Relaxed crystal structures

RbNi(CN)2Cl (I4/mmm), relaxed in r2SCAN:
{"group": "I4/mmm", "cell": {"a": 7.054, "c": 10.96}, "sites": [["Rb", "4d", 0, 0.5, 0.25], ["Ni", "2a", 0, 0, 0], ["Ni", "2b", 0, 0, 0.5], ["C", "8h", 0.1828, 0.1828, 0], ["N", "8h", 0.2991, 0.2991, 0], ["Cl", "4e", 0, 0, 0.2744]]}

Ni(CN)2 (C2/m), relaxed in r2SCAN:
{"group": "C2/m", "cell": {"a": 9.61, "b": 9.609, "c": 3.601, "beta": 113.94}, "sites": [["Ni", "2a", 0, 0, 0], ["Ni", "2b", 0, 0.5, 0], ["C", "4i", 0.1897, 0, -0.0046], ["N", "4i", 0.3112, 0, 0.0023], ["C", "4g", 0, 0.1905, 0], ["N", "4g", 0, 0.3109, 0]]}

SrNi(CN)4 (C2/m), relaxed in r2SCAN:
{"group": "C2/m", "cell": {"a": 6.692, "b": 7.188, "c": 7.842, "beta": 109.94}, "sites": [["Sr", "2a", 0, 0, 0], ["Ni", "2c", 0, 0, 0.5], ["C", "8j", 0.873, 0.1741, 0.3268], ["N", "8j", 0.7866, 0.2717, 0.2058]]}

Ni(CN)Cl (Cmce), relaxed in r2SCAN:
{"group": "Cmce", "cell": {"a": 9.8, "b": 7.171, "c": 7.175}, "sites": [["Ni", "4a", 0, 0, 0], ["Ni", "4b", 0.5, 0, 0], ["N", "8d", 0.1929, 0, 0], ["C", "8d", 0.311, 0, 0], ["Cl", "8f", 0, 0.2827, 0.2171]]}

Ni(CN)Cl (Immm), relaxed in r2SCAN:
{"group": "Immm", "cell": {"a": 3.756, "b": 7.607, "c": 9.851}, "sites": [["Ni", "2a", 0, 0, 0], ["Ni", "2c", 0.5, 0.5, 0], ["N", "4i", 0, 0, 0.1946], ["C", "4i", 0, 0, 0.312], ["Cl", "4h", 0.5, 0.2125, 0]]}

SrNi(CN)2 (I41/amd), relaxed in r2SCAN:
{"group": "I4_1/amd", "origin": 1, "cell": {"a": 5.859, "c": 11.077}, "sites": [["Sr", "4a", 0, 0, 0], ["Ni", "4b", 0, 0, 0.5], ["C", "8e", 0, 0, 0.3372], ["N", "8e", 0, 0, 0.2295]]}
